Relaxed surfaces of Ni2SbBi (P-6m2)

Miller indices refer to the conventional cell with roughly a = 4.0 Å, c = 5.2 Å. A slab's termination, or an adsorbate's site, needn't be the most stable one. Unless it was free, the lattice is the bulk crystal's, which may come from another functional.

A (10-10) slab (3 Bi, 6 Ni and 3 Sb atoms), relaxed in RPBE with the first 7 atoms held:
12
Lattice="4.1038 0 0 0 5.2906 0 0 0 23.9372" pbc="T T F"
Bi 0 2.645 6.028
Ni 2.052 1.311 7.233
Ni 2.052 3.98 7.233
Sb 0 0 8.214
Bi 2.052 2.645 9.534
Ni 0 1.271 10.719
Ni 0 4.019 10.719
Sb 2.052 0 11.822
Bi 0 2.645 13.168
Ni 2.052 1.239 14.162
Ni 2.052 4.051 14.162
Sb 0 0 15.263

A (10-10) slab (3 Bi, 6 Ni and 3 Sb atoms), relaxed in RPBE with the first 7 atoms held:
12
Lattice="4.1038 0 0 0 5.2906 0 0 0 23.9372" pbc="T T F"
Sb 0 0 6.128
Ni 2.052 1.244 7.216
Ni 2.052 4.047 7.216
Bi 0 2.645 8.244
Sb 2.052 0 9.534
Ni 0 1.271 10.719
Ni 0 4.019 10.719
Bi 2.052 2.645 11.8
Sb 0 0 13.184
Ni 2.052 1.317 14.127
Ni 2.052 3.973 14.127
Bi 0 2.645 15.343

A (10-10) slab with H added as an adsorbate (6 Bi, 1 H, 12 Ni and 6 Sb atoms), relaxed in RPBE with the first 14 atoms held:
25
Lattice="4.1038 5.2906 0 -4.1038 5.2906 0 0 0 23.9372" pbc="T T F"
Bi 0 2.645 6.028
Bi 0 7.936 6.028
Ni -2.052 3.98 7.233
Ni 2.052 3.98 7.233
Ni -2.052 6.602 7.233
Ni 2.052 6.602 7.233
Sb 0 0 8.214
Sb 0 5.291 8.214
Bi -2.052 2.645 9.534
Bi 2.052 2.645 9.534
Ni 0 1.271 10.719
Ni 0 4.019 10.719
Ni 0 6.562 10.719
Ni 0 9.31 10.719
Sb -2.052 5.315 11.846
Sb 2.052 5.267 11.846
Bi -0.058 2.645 13.149
Bi 0.058 7.936 13.149
Ni -2.052 4.137 14.173
Ni 2.052 6.444 14.173
Ni 2.052 3.955 14.297
Ni -2.052 6.627 14.297
Sb 0 0 15.295
Sb 0 5.29 15.295
H -2.051 7.936 15.263

A (10-10) slab with H added as an adsorbate (6 Bi, 1 H, 12 Ni and 6 Sb atoms), relaxed in RPBE with the first 14 atoms held:
25
Lattice="4.1038 5.2906 0 -4.1038 5.2906 0 0 0 23.9372" pbc="T T F"
Sb 0 0 6.128
Sb 0 5.291 6.128
Ni -2.052 4.047 7.216
Ni 2.052 4.047 7.216
Ni -2.052 6.534 7.216
Ni 2.052 6.534 7.216
Bi 0 2.645 8.244
Bi 0 7.936 8.244
Sb -2.052 5.291 9.534
Sb 2.052 5.291 9.534
Ni 0 1.271 10.719
Ni 0 4.019 10.719
Ni 0 6.562 10.719
Ni 0 9.31 10.719
Bi -2.052 2.664 11.835
Bi -2.052 7.917 11.835
Sb 0.042 5.291 13.157
Sb 4.062 5.291 13.157
Ni 2.052 3.944 14.159
Ni -2.052 4.022 14.226
Ni -2.052 6.559 14.226
Ni 2.052 6.637 14.159
H -2.052 5.291 15.25
Bi 0 2.645 15.391
Bi 0 7.936 15.391

A (10-10) slab with S added as an adsorbate (6 Bi, 12 Ni, 1 S and 6 Sb atoms), relaxed in RPBE with the first 14 atoms held:
25
Lattice="4.1038 5.2906 0 -4.1038 5.2906 0 0 0 23.9372" pbc="T T F"
Bi 0 2.645 6.028
Bi 0 7.936 6.028
Ni -2.052 3.98 7.233
Ni 2.052 3.98 7.233
Ni -2.052 6.602 7.233
Ni 2.052 6.602 7.233
Sb 0 0 8.214
Sb 0 5.291 8.214
Bi -2.052 2.645 9.534
Bi 2.052 2.645 9.534
Ni 0 1.271 10.719
Ni 0 4.019 10.719
Ni 0 6.562 10.719
Ni 0 9.31 10.719
Sb -2.052 5.28 11.872
Sb 2.052 5.301 11.872
Bi 0.089 2.645 13.112
Bi -0.084 7.936 13.117
Ni -2.051 3.995 14.204
Ni 2.054 4.094 14.246
Ni -2.05 6.487 14.246
Ni 2.053 6.586 14.204
Sb 0 0.009 15.391
Sb 0 5.282 15.391
S -2.008 2.645 15.909

A (10-10) slab with S added as an adsorbate (6 Bi, 12 Ni, 1 S and 6 Sb atoms), relaxed in RPBE with the first 14 atoms held:
25
Lattice="4.1038 5.2906 0 -4.1038 5.2906 0 0 0 23.9372" pbc="T T F"
Sb 0 0 6.128
Sb 0 5.291 6.128
Ni -2.052 4.047 7.216
Ni 2.052 4.047 7.216
Ni -2.052 6.534 7.216
Ni 2.052 6.534 7.216
Bi 0 2.645 8.244
Bi 0 7.936 8.244
Sb -2.052 5.291 9.534
Sb 2.052 5.291 9.534
Ni 0 1.271 10.719
Ni 0 4.019 10.719
Ni 0 6.562 10.719
Ni 0 9.31 10.719
Bi -2.052 2.659 11.851
Bi -2.052 7.922 11.851
Sb 0.062 5.291 13.124
Sb 4.042 5.291 13.124
Ni -2.052 3.992 14.175
Ni 2.052 3.951 14.201
Ni -2.052 6.59 14.175
Ni 2.052 6.63 14.201
Bi 0 2.645 15.48
Bi 0 7.936 15.48
S -2.052 5.291 15.959

A (11-23) slab (7 Bi, 14 Ni and 7 Sb atoms), relaxed in RPBE with the first 12 atoms held:
28
Lattice="7.1079 0 0 3.554 8.1168 0 0 0 23.4488" pbc="T T F"
Sb 5.923 5.005 9.905
Ni 7.108 2.62 10.278
Bi 1.185 0.168 10.574
Ni 3.554 5.833 10.869
Sb 2.369 3.448 11.242
Ni 3.554 1.064 11.616
Bi 8.293 6.729 11.911
Ni 7.108 4.277 12.207
Sb 5.923 1.892 12.58
Ni 3.554 7.624 12.953
Bi 4.739 5.173 13.248
Ni 3.554 2.721 13.544
Sb 5.81 7.694 7.351
Bi 8.349 3.174 7.821
Ni 7.257 5.65 7.902
Ni 7.241 0.717 8.271
Sb 9.576 6.534 8.526
Bi 4.713 1.731 9.002
Ni 3.482 4.126 9.059
Ni 7.133 7.491 9.593
Sb 2.192 0.406 14.03
Ni 4.65 0.389 14.231
Ni 7.167 6.161 14.207
Bi 8.071 3.663 14.748
Ni 6.988 1.214 14.836
Ni 3.359 4.539 15.333
Sb 9.64 6.914 15.492
Bi 4.866 2.465 16.002

A (11-23) slab (7 Bi, 14 Ni and 7 Sb atoms), relaxed in RPBE with the first 14 atoms held:
28
Lattice="7.1079 0 0 3.554 8.1168 0 0 0 23.4488" pbc="T T F"
Sb 5.81 7.694 6.101
Bi 8.349 3.174 6.571
Ni 7.257 5.65 6.652
Ni 7.241 0.717 7.021
Sb 9.576 6.534 7.276
Bi 4.713 1.731 7.752
Ni 3.482 4.126 7.809
Ni 7.133 7.491 8.343
Sb 5.923 5.005 8.655
Ni 7.108 2.62 9.028
Bi 1.185 0.168 9.324
Ni 3.554 5.833 9.619
Sb 2.369 3.448 9.992
Ni 3.554 1.064 10.366
Bi 8.32 6.702 10.578
Ni 7.143 4.263 10.987
Sb 5.884 1.98 11.2
Ni 3.465 7.586 11.731
Bi 4.817 5.244 12.038
Ni 3.511 2.713 12.279
Sb 2.19 0.4 12.726
Ni 4.671 0.428 12.872
Ni 7.255 6.186 12.933
Ni 6.986 1.269 13.486
Bi 8.09 3.677 13.515
Ni 3.368 4.576 14.046
Sb 9.605 6.959 14.233
Bi 4.847 2.469 14.695

A (11-23) slab with H added as an adsorbate (7 Bi, 1 H, 14 Ni and 7 Sb atoms), relaxed in RPBE with the first 14 atoms held:
29
Lattice="7.1079 0 0 3.554 8.1168 0 0 0 23.4488" pbc="T T F"
Bi 4.866 2.465 6.196
Sb 9.64 6.914 6.707
Ni 3.359 4.539 6.866
Ni 6.988 1.214 7.363
Bi 8.071 3.663 7.451
Ni 4.65 0.389 7.968
Ni 7.167 6.161 7.992
Sb 2.192 0.406 8.169
Ni 3.554 2.721 8.655
Bi 4.739 5.173 8.95
Ni 3.554 7.624 9.246
Sb 5.923 1.892 9.619
Ni 7.108 4.277 9.992
Bi 8.293 6.729 10.288
Ni 3.603 1.096 10.595
Sb 2.31 3.432 10.848
Ni 3.545 5.877 11.283
Bi 1.223 0.192 11.543
Ni 7.146 2.667 12.028
Sb 5.822 4.91 12.307
Ni 7.109 7.407 12.594
Ni 3.37 4.118 13.055
Bi 4.666 1.713 13.168
Sb 9.497 6.504 13.622
Ni 7.165 0.672 13.838
Ni 7.173 5.597 14.326
Bi 8.408 3.099 14.467
Sb 5.738 7.656 14.784
H 7.074 4.694 15.557

A (11-23) slab with H added as an adsorbate (7 Bi, 1 H, 14 Ni and 7 Sb atoms), relaxed in RPBE with the first 14 atoms held:
29
Lattice="7.1079 0 0 3.554 8.1168 0 0 0 23.4488" pbc="T T F"
Sb 5.81 7.694 6.101
Bi 8.349 3.174 6.571
Ni 7.257 5.65 6.652
Ni 7.241 0.717 7.021
Sb 9.576 6.534 7.276
Bi 4.713 1.731 7.752
Ni 3.482 4.126 7.809
Ni 7.133 7.491 8.343
Sb 5.923 5.005 8.655
Ni 7.108 2.62 9.028
Bi 1.185 0.168 9.324
Ni 3.554 5.833 9.619
Sb 2.369 3.448 9.992
Ni 3.554 1.064 10.366
Bi 8.335 6.698 10.562
Ni 7.145 4.278 10.986
Sb 5.897 2.002 11.202
Ni 3.47 7.551 11.78
Bi 4.804 5.221 12.029
Ni 3.504 2.71 12.295
Sb 2.196 0.385 12.726
Ni 4.69 0.394 12.77
Ni 7.252 6.181 12.912
Ni 6.992 1.291 13.472
Bi 8.181 3.691 13.504
Ni 3.515 4.53 14.159
Sb 9.566 6.928 14.237
Bi 4.829 2.347 14.736
H 4.377 4.991 15.295

A (11-23) slab with H added as an adsorbate (7 Bi, 1 H, 14 Ni and 7 Sb atoms), relaxed in RPBE with the first 14 atoms held:
29
Lattice="7.1079 0 0 3.554 8.1168 0 0 0 23.4488" pbc="T T F"
Sb 5.81 7.694 6.101
Bi 8.349 3.174 6.571
Ni 7.257 5.65 6.652
Ni 7.241 0.717 7.021
Sb 9.576 6.534 7.276
Bi 4.713 1.731 7.752
Ni 3.482 4.126 7.809
Ni 7.133 7.491 8.343
Sb 5.923 5.005 8.655
Ni 7.108 2.62 9.028
Bi 1.185 0.168 9.324
Ni 3.554 5.833 9.619
Sb 2.369 3.448 9.992
Ni 3.554 1.064 10.366
Bi 8.337 6.729 10.588
Ni 7.168 4.268 10.996
Sb 5.903 1.917 11.239
Ni 3.494 7.572 11.745
Bi 4.762 5.162 11.95
Ni 3.616 2.642 12.353
Sb 2.232 0.478 12.651
Ni 7.024 6.229 12.829
Ni 4.745 0.266 13.211
Ni 7.064 1.339 13.467
Bi 8.15 3.787 13.536
H 7.815 7.047 14.004
Ni 3.475 4.594 14.082
Sb 10.18 7.08 14.374
Bi 4.97 2.516 14.754

A (11-23) slab with S added as an adsorbate (7 Bi, 14 Ni, 1 S and 7 Sb atoms), relaxed in RPBE with the first 14 atoms held:
29
Lattice="7.1079 0 0 3.554 8.1168 0 0 0 23.4488" pbc="T T F"
Bi 4.866 2.465 6.196
Sb 9.64 6.914 6.707
Ni 3.359 4.539 6.866
Ni 6.988 1.214 7.363
Bi 8.071 3.663 7.451
Ni 4.65 0.389 7.968
Ni 7.167 6.161 7.992
Sb 2.192 0.406 8.169
Ni 3.554 2.721 8.655
Bi 4.739 5.173 8.95
Ni 3.554 7.624 9.246
Sb 5.923 1.892 9.619
Ni 7.108 4.277 9.992
Bi 8.293 6.729 10.288
Ni 3.58 1.08 10.577
Sb 2.355 3.427 11.044
Ni 3.472 5.858 11.333
Bi 1.182 0.195 11.544
Ni 7.052 2.639 11.979
Sb 5.869 4.983 12.119
Ni 6.972 7.427 12.673
Bi 4.67 1.679 13.112
Ni 3.645 4.233 13.337
Sb 9.34 6.508 13.617
Ni 7.143 0.628 13.85
Bi 8.342 3.095 14.344
Ni 7.04 5.445 14.292
Sb 5.557 7.525 14.979
S 4.969 4.962 15.076

A (11-23) slab with S added as an adsorbate (7 Bi, 14 Ni, 1 S and 7 Sb atoms), relaxed in RPBE with the first 14 atoms held:
29
Lattice="7.1079 0 0 3.554 8.1168 0 0 0 23.4488" pbc="T T F"
Sb 5.81 7.694 6.101
Bi 8.349 3.174 6.571
Ni 7.257 5.65 6.652
Ni 7.241 0.717 7.021
Sb 9.576 6.534 7.276
Bi 4.713 1.731 7.752
Ni 3.482 4.126 7.809
Ni 7.133 7.491 8.343
Sb 5.923 5.005 8.655
Ni 7.108 2.62 9.028
Bi 1.185 0.168 9.324
Ni 3.554 5.833 9.619
Sb 2.369 3.448 9.992
Ni 3.554 1.064 10.366
Bi 8.296 6.67 10.67
Ni 7.203 4.246 11.028
Sb 5.934 1.951 11.193
Ni 3.536 7.554 11.783
Bi 4.815 5.185 11.866
Ni 3.662 2.683 12.365
Ni 4.707 0.296 12.721
Sb 2.22 0.425 12.742
Ni 6.993 6.15 13.35
Ni 7.004 1.314 13.487
Bi 8.342 3.696 13.472
Ni 3.669 4.739 14.126
Sb 9.576 6.999 14.276
Bi 5.012 2.487 14.827
S 5.707 5.236 14.93

A (11-23) slab (7 Bi, 14 Ni and 7 Sb atoms), relaxed in RPBE with the first 14 atoms held:
28
Lattice="7.1079 0 0 3.554 8.1168 0 0 0 23.4488" pbc="T T F"
Bi 4.866 2.465 6.196
Sb 9.64 6.914 6.707
Ni 3.359 4.539 6.866
Ni 6.988 1.214 7.363
Bi 8.071 3.663 7.451
Ni 4.65 0.389 7.968
Ni 7.167 6.161 7.992
Sb 2.192 0.406 8.169
Ni 3.554 2.721 8.655
Bi 4.739 5.173 8.95
Ni 3.554 7.624 9.246
Sb 5.923 1.892 9.619
Ni 7.108 4.277 9.992
Bi 8.293 6.729 10.288
Ni 3.604 1.108 10.596
Sb 2.31 3.422 10.855
Ni 3.531 5.862 11.295
Bi 1.232 0.171 11.537
Ni 7.112 2.608 11.952
Sb 5.83 4.88 12.314
Ni 7.114 7.456 12.598
Ni 3.395 4.083 13.059
Bi 4.686 1.702 13.195
Sb 9.546 6.503 13.633
Ni 7.237 0.669 13.855
Ni 7.232 5.59 14.246
Bi 8.348 3.115 14.393
Sb 5.751 7.59 14.805

A (10-11) slab (3 Bi, 6 Ni and 3 Sb atoms), relaxed in RPBE with the first 4 atoms held:
12
Lattice="4.1038 0 0 2.0519 6.3735 0 0 0 22.0526" pbc="T T F"
Ni 2.052 1.355 10.18
Bi 4.104 5.266 11.381
Ni 2.052 3.465 11.598
Sb 4.104 1.749 11.872
Ni 4.104 3.29 7.626
Bi 4.104 0.771 8.23
Ni 4.104 5.49 8.757
Sb 2.052 3.735 8.95
Ni 2.052 5.718 13.134
Ni 4.104 1.564 14.349
Bi 2.052 3.32 14.433
Sb 4.104 6.36 14.739

A (10-11) slab (3 Bi, 6 Ni and 3 Sb atoms), relaxed in RPBE with the first 5 atoms held:
12
Lattice="4.1038 0 0 2.0519 6.3735 0 0 0 22.0526" pbc="T T F"
Ni 4.104 3.29 6.376
Bi 4.104 0.771 6.98
Ni 4.104 5.49 7.507
Sb 2.052 3.735 7.7
Ni 2.052 1.355 8.93
Bi 4.104 5.311 10.234
Ni 2.052 3.489 10.394
Sb 4.104 1.789 10.507
Ni 2.052 5.784 11.92
Ni 4.104 1.664 13.008
Bi 2.052 3.396 13.209
Sb 2.052 0.097 13.503

A (10-11) slab (3 Bi, 6 Ni and 3 Sb atoms), relaxed in RPBE with the first 7 atoms held:
12
Lattice="4.1038 0 0 2.0519 6.3735 0 0 0 22.0526" pbc="T T F"
Sb 4.104 6.36 6.063
Bi 2.052 3.32 6.369
Ni 4.104 1.564 6.453
Ni 2.052 5.718 7.668
Sb 4.104 1.749 8.93
Ni 2.052 3.465 9.205
Bi 4.104 5.266 9.422
Ni 2.052 1.331 10.689
Sb 2.052 3.721 11.851
Ni 4.104 5.466 12.053
Bi 4.104 0.747 12.597
Ni 4.104 3.267 13.178

A (10-11) slab with H added as an adsorbate (6 Bi, 1 H, 12 Ni and 6 Sb atoms), relaxed in RPBE with the first 14 atoms held:
25
Lattice="2.0519 6.3735 0 -8.2075 0 0 0 0 22.0526" pbc="T T F"
Sb -4.104 6.36 6.063
Sb 0 6.36 6.063
Bi -6.156 3.32 6.369
Bi -2.052 3.32 6.369
Ni -4.104 1.564 6.453
Ni 0 1.564 6.453
Ni -6.156 5.718 7.668
Ni -2.052 5.718 7.668
Sb -4.104 1.749 8.93
Sb 0 1.749 8.93
Ni -6.156 3.465 9.205
Ni -2.052 3.465 9.205
Bi -4.104 5.266 9.422
Bi 0 5.266 9.422
Ni -6.159 1.331 10.704
Ni -2.047 1.349 10.703
Sb -6.15 3.696 11.874
Sb -2.067 3.718 11.866
Ni -4.144 5.431 12.059
Ni 0.045 5.46 12.056
Bi -4.095 0.737 12.557
Bi 0.005 0.748 12.61
Ni -0.009 3.267 13.175
Ni -4.104 3.266 13.28
H -4.098 2.237 14.404

A (10-11) slab with H added as an adsorbate (6 Bi, 1 H, 12 Ni and 6 Sb atoms), relaxed in RPBE with the first 14 atoms held:
25
Lattice="2.0519 6.3735 0 -8.2075 0 0 0 0 22.0526" pbc="T T F"
Sb -4.104 6.36 6.063
Sb 0 6.36 6.063
Bi -6.156 3.32 6.369
Bi -2.052 3.32 6.369
Ni -4.104 1.564 6.453
Ni 0 1.564 6.453
Ni -6.156 5.718 7.668
Ni -2.052 5.718 7.668
Sb -4.104 1.749 8.93
Sb 0 1.749 8.93
Ni -6.156 3.465 9.205
Ni -2.052 3.465 9.205
Bi -4.104 5.266 9.422
Bi 0 5.266 9.422
Ni -6.209 1.365 10.714
Ni -1.933 1.434 10.713
Ni -4.098 2.909 11.134
Sb -6.269 3.815 11.95
H -2.505 0.741 12.06
Sb -2.066 3.892 12.134
Ni -4.179 5.378 12.055
Ni -0.095 5.568 12.076
Bi 0.065 0.749 12.708
Bi -4.549 0.847 12.917
Ni -0.016 3.255 13.243

A (10-11) slab with S added as an adsorbate (6 Bi, 12 Ni, 1 S and 6 Sb atoms), relaxed in RPBE with the first 14 atoms held:
25
Lattice="2.0519 6.3735 0 -8.2075 0 0 0 0 22.0526" pbc="T T F"
Sb -4.104 6.36 6.063
Sb 0 6.36 6.063
Bi -6.156 3.32 6.369
Bi -2.052 3.32 6.369
Ni -4.104 1.564 6.453
Ni 0 1.564 6.453
Ni -6.156 5.718 7.668
Ni -2.052 5.718 7.668
Sb -4.104 1.749 8.93
Sb 0 1.749 8.93
Ni -6.156 3.465 9.205
Ni -2.052 3.465 9.205
Bi -4.104 5.266 9.422
Bi 0 5.266 9.422
Ni -6.154 1.346 10.706
Ni -2.053 1.368 10.731
Sb -2.055 3.824 11.74
Sb -6.162 3.671 12.062
Ni -4.128 5.468 12.069
Ni 0.015 5.477 12.069
Bi -4.105 0.801 12.584
Bi 0 0.821 12.569
Ni -3.87 3.395 13.421
Ni -0.246 3.39 13.424
S -2.061 3.377 14.594

A (10-11) slab (6 Bi, 12 Ni and 6 Sb atoms), relaxed in RPBE with the first 14 atoms held:
24
Lattice="2.0519 6.3735 0 -8.2075 0 0 0 0 22.0526" pbc="T T F"
Sb -4.104 6.36 6.063
Sb 0 6.36 6.063
Bi -6.156 3.32 6.369
Bi -2.052 3.32 6.369
Ni -4.104 1.564 6.453
Ni 0 1.564 6.453
Ni -6.156 5.718 7.668
Ni -2.052 5.718 7.668
Sb -4.104 1.749 8.93
Sb 0 1.749 8.93
Ni -6.156 3.465 9.205
Ni -2.052 3.465 9.205
Bi -4.104 5.266 9.422
Bi 0 5.266 9.422
Ni -6.155 1.318 10.687
Ni -2.051 1.317 10.689
Sb -6.156 3.699 11.865
Sb -2.052 3.702 11.863
Ni -4.105 5.443 12.063
Ni 0 5.442 12.062
Bi -4.102 0.719 12.615
Bi 0.001 0.719 12.614
Ni -4.103 3.237 13.186
Ni -0.001 3.237 13.187
